Relaxed structures from a DFT study of one Mn atom on free-standing monolayer 1T-HfS2 with one S vacancy in the upper face

They can include metastable forms and reference structures, such as a clean host or a free molecule. Learned potentials proposed many of the starting structures, and made any amorphous part.

A slab (Hf16MnS31, net moment 1 μB), relaxed in r2SCAN+rVV10:
48
Lattice="14.5334 0 0 -7.2667 12.5863 0 0 0 17" pbc="T T F"
S 5.382 11.5 6.745
S 0.047 2.085 6.903
S 10.751 2.141 6.918
S 7.227 8.244 6.918
S -5.44 11.588 6.902
S 3.713 2.146 7.006
S -1.849 5.227 6.988
S 1.846 5.224 7.026
S 3.622 8.324 6.964
S -3.666 8.375 6.988
S -0.019 8.382 6.999
S -1.821 11.577 7.026
S 1.751 11.565 6.964
S 7.232 2.11 7.077
S 5.441 5.212 7.077
S 9.049 5.227 7.053
Hf 12.65 1.079 8.07
Hf 7.257 10.419 8.069
Hf 1.955 1.131 8.265
Hf 3.598 10.47 8.283
Hf -0.019 4.205 8.414
Hf -1.839 7.331 8.416
Hf 1.804 7.348 8.429
Hf -3.636 10.471 8.413
Hf -0.003 10.478 8.429
Hf 5.506 1.039 8.539
Hf 9.086 1.046 8.468
Hf 10.874 4.192 8.471
Hf 3.651 4.252 8.539
Hf 5.446 7.349 8.467
Hf 9.066 7.324 8.471
Hf 7.261 4.194 8.558
S 3.525 0 9.849
S 12.744 3 9.756
S 1.761 3.057 9.85
S 1.85 9.461 9.84
S 5.486 9.543 9.809
S 8.968 9.54 9.755
S 3.738 12.569 9.809
S 9.114 3.122 9.945
S -0.023 6.271 9.86
S 3.601 6.329 9.931
S 7.259 6.335 9.944
S 10.896 6.293 9.894
S -1.85 9.434 9.86
S 0.013 12.544 9.932
S 5.437 3.142 9.979
Mn 5.995 11.855 10.255

A slab (Hf16MnS31, net moment 1 μB), relaxed in r2SCAN+rVV10:
48
Lattice="14.5334 0 0 -7.2667 12.5863 0 0 0 17" pbc="T T F"
S 7.265 8.156 6.82
S -5.34 11.621 6.792
S 5.336 11.62 6.789
S -0.001 2.131 7.002
S 3.703 2.15 7.049
S 10.825 2.151 7.047
S -3.635 8.386 7.031
S 3.632 8.385 7.031
S 5.451 5.219 7.133
S 9.077 5.219 7.131
S -1.846 5.253 7.094
S 1.842 5.253 7.095
S -0.002 8.41 7.059
S -1.775 11.614 7.051
S 1.771 11.614 7.051
S 7.264 2.136 7.157
Hf 7.264 10.422 7.772
Hf 1.875 1.093 8.306
Hf 12.652 1.096 8.302
Hf -3.604 10.515 8.379
Hf 3.601 10.516 8.377
Hf -0.002 4.218 8.496
Hf -1.82 7.358 8.501
Hf 1.815 7.359 8.501
Hf 5.46 7.362 8.474
Hf 9.069 7.365 8.474
Hf -0.002 10.508 8.507
Hf 5.461 1.069 8.575
Hf 9.067 1.068 8.573
Hf 3.636 4.234 8.585
Hf 7.265 4.215 8.628
Hf 10.891 4.236 8.582
S 5.608 9.641 9.7
S 8.922 9.638 9.701
S 1.773 3.061 9.899
S 12.755 3.06 9.897
S -0.002 6.307 9.941
S -1.869 9.489 9.899
S 1.865 9.49 9.899
S -3.763 12.57 9.885
S 3.759 12.572 9.882
S 5.433 3.157 10.031
S 9.096 3.157 10.029
S -3.656 6.352 9.977
S 3.652 6.353 9.978
S 7.265 6.386 9.968
S -0.001 12.573 10.014
Mn 7.267 11.539 10.211

A slab (Hf16MnS31, net moment 1 μB), relaxed in r2SCAN+rVV10:
48
Lattice="14.5334 0 0 -7.2667 12.5863 0 0 0 17" pbc="T T F"
Mn 10.843 0.01 6.641
S 10.776 2.223 7.227
S 3.789 2.189 7.271
S 7.25 8.234 7.25
S 1.729 11.496 7.346
S 5.5 11.567 7.338
S 7.28 2.108 7.419
S -1.816 5.245 7.41
S 1.821 5.241 7.429
S 5.463 5.239 7.434
S 9.058 5.248 7.415
S -3.638 8.38 7.408
S -0.012 8.391 7.404
S 3.626 8.399 7.401
S -1.815 11.549 7.417
S -5.512 11.583 7.434
S -0.022 2.001 7.487
Hf 2.097 1.202 8.578
Hf 7.249 10.197 8.555
Hf 12.445 1.187 8.672
Hf -1.814 7.337 8.846
Hf 1.8 7.375 8.832
Hf -3.619 10.485 8.825
Hf 3.633 10.53 8.831
Hf 5.558 1.032 8.892
Hf 9.07 1.034 8.861
Hf -0.016 4.207 8.851
Hf 7.286 4.19 8.917
Hf 10.876 4.199 8.868
Hf 3.663 4.272 8.888
Hf 5.398 7.305 8.868
Hf 9.131 7.269 8.883
Hf 0.011 10.488 8.879
S 3.566 0.047 10.213
S 1.826 3.062 10.215
S 5.526 9.493 10.205
S 8.986 9.481 10.187
S 10.958 0.02 10.308
S 5.445 3.142 10.309
S 9.079 3.14 10.319
S 12.7 3.109 10.256
S -3.632 6.29 10.334
S -0.003 6.281 10.29
S 3.622 6.315 10.344
S 7.258 6.313 10.301
S -1.848 9.447 10.288
S 1.835 9.442 10.292
S 0.008 12.577 10.359

A slab (Hf16MnS31, net moment 1 μB), relaxed in r2SCAN+rVV10:
48
Lattice="14.5334 0 0 -7.2667 12.5863 0 0 0 17" pbc="T T F"
S -0.002 2.177 6.75
S 3.743 2.208 6.911
S 10.786 2.208 6.911
S -5.486 11.507 6.893
S 5.483 11.507 6.893
S 7.265 2.139 7.046
S -1.872 5.289 6.959
S 1.868 5.289 6.959
S 7.265 8.303 6.999
S -3.669 8.377 7.019
S -0.002 8.413 6.992
S 3.665 8.377 7.019
S -1.818 11.577 6.98
S 1.815 11.577 6.98
S 5.475 5.272 7.069
S 9.055 5.272 7.069
Hf 1.877 1.093 8.065
Hf 12.652 1.093 8.065
Hf -0.002 4.243 8.281
Hf 7.265 10.335 8.258
Hf -1.812 7.352 8.424
Hf 1.808 7.352 8.424
Hf -3.619 10.502 8.404
Hf -0.002 10.512 8.406
Hf 3.616 10.502 8.404
Hf 5.459 1.075 8.464
Hf 9.07 1.075 8.464
Hf 3.629 4.199 8.461
Hf 10.9 4.199 8.461
Hf 5.411 7.303 8.532
Hf 9.118 7.303 8.532
Hf 7.265 4.207 8.551
S 3.491 0.05 9.749
S 11.039 0.05 9.749
S -1.75 3.066 9.804
S 1.746 3.065 9.804
S -0.002 6.257 9.836
S -5.504 9.537 9.842
S 5.5 9.537 9.842
S 7.265 0.004 9.888
S 5.41 3.135 9.939
S 9.119 3.135 9.939
S -3.592 6.305 9.926
S 3.588 6.305 9.926
S -1.829 9.474 9.853
S 1.825 9.474 9.853
S 7.265 6.309 9.973
Mn -0.002 1.463 10.25

A slab (Hf16MnS31, net moment 1 μB), relaxed in r2SCAN+rVV10:
48
Lattice="14.5334 0 0 -7.2667 12.5863 0 0 0 17" pbc="T T F"
Mn 14.53 0.001 6.793
S -0.002 2.21 7.131
S -5.356 11.483 7.133
S 5.351 11.482 7.131
S 3.723 2.152 7.156
S 10.806 2.152 7.152
S 7.265 8.287 7.157
S 7.264 2.113 7.311
S 5.46 5.238 7.311
S 9.069 5.239 7.311
S -1.837 5.267 7.29
S 1.832 5.267 7.29
S -3.626 8.367 7.291
S -0.002 8.392 7.302
S 3.621 8.366 7.29
S -1.792 11.543 7.291
S 1.787 11.543 7.29
Hf 12.56 1.139 8.449
Hf 1.968 1.138 8.454
Hf 7.264 10.313 8.455
Hf 5.481 1.034 8.742
Hf 9.048 1.035 8.74
Hf -0.001 4.187 8.703
Hf 3.635 4.233 8.741
Hf 10.895 4.233 8.741
Hf -1.815 7.346 8.741
Hf 1.811 7.346 8.742
Hf 5.418 7.322 8.741
Hf 9.11 7.321 8.742
Hf -3.644 10.494 8.706
Hf -0.002 10.485 8.742
Hf 3.64 10.495 8.703
Hf 7.265 4.196 8.789
S 3.541 0.038 10.085
S 10.989 0.039 10.083
S 1.8 3.051 10.084
S 12.728 3.05 10.082
S 5.524 9.501 10.085
S 9.004 9.5 10.085
S 7.265 0.004 10.206
S 5.429 3.137 10.177
S 9.1 3.137 10.176
S -0.002 6.261 10.166
S 3.634 6.292 10.206
S 7.264 6.316 10.176
S 10.895 6.292 10.206
S -1.847 9.457 10.167
S 1.843 9.457 10.167

A slab (Hf16S31), relaxed in r2SCAN+rVV10:
47
Lattice="14.5334 0 0 -7.2667 12.5863 0 0 0 17" pbc="T T F"
S 3.783 2.22 6.94
S 10.744 2.22 6.94
S 7.263 8.248 6.94
S -0.003 2.06 7.127
S 7.263 2.155 7.127
S -1.83 5.283 7.107
S 1.823 5.283 7.107
S 5.466 5.267 7.127
S 9.06 5.267 7.127
S -3.638 8.414 7.107
S -0.004 8.425 7.087
S 3.631 8.414 7.107
S -5.515 11.607 7.126
S -1.811 11.578 7.108
S 1.804 11.578 7.108
S 5.508 11.607 7.125
Hf 2.086 1.24 8.255
Hf 12.441 1.24 8.255
Hf 7.263 10.209 8.254
Hf -0.004 4.237 8.525
Hf -1.817 7.378 8.533
Hf 1.81 7.378 8.533
Hf -3.63 10.519 8.526
Hf -0.004 10.519 8.533
Hf 3.623 10.519 8.525
Hf 5.518 1.079 8.576
Hf 9.008 1.079 8.576
Hf 7.263 4.229 8.616
Hf 3.662 4.294 8.576
Hf 10.864 4.294 8.576
Hf 5.407 7.316 8.576
Hf 9.119 7.316 8.576
S 3.554 0.077 9.896
S 10.972 0.077 9.896
S 1.813 3.093 9.896
S 12.713 3.093 9.896
S 5.522 9.518 9.895
S 9.004 9.518 9.896
S 5.439 3.176 10.011
S 9.087 3.176 10.011
S -0.003 6.304 9.976
S 7.263 6.336 10.011
S -1.84 9.485 9.976
S 1.833 9.485 9.976
S 7.263 0.024 10.06
S -3.628 6.332 10.06
S 3.621 6.332 10.06
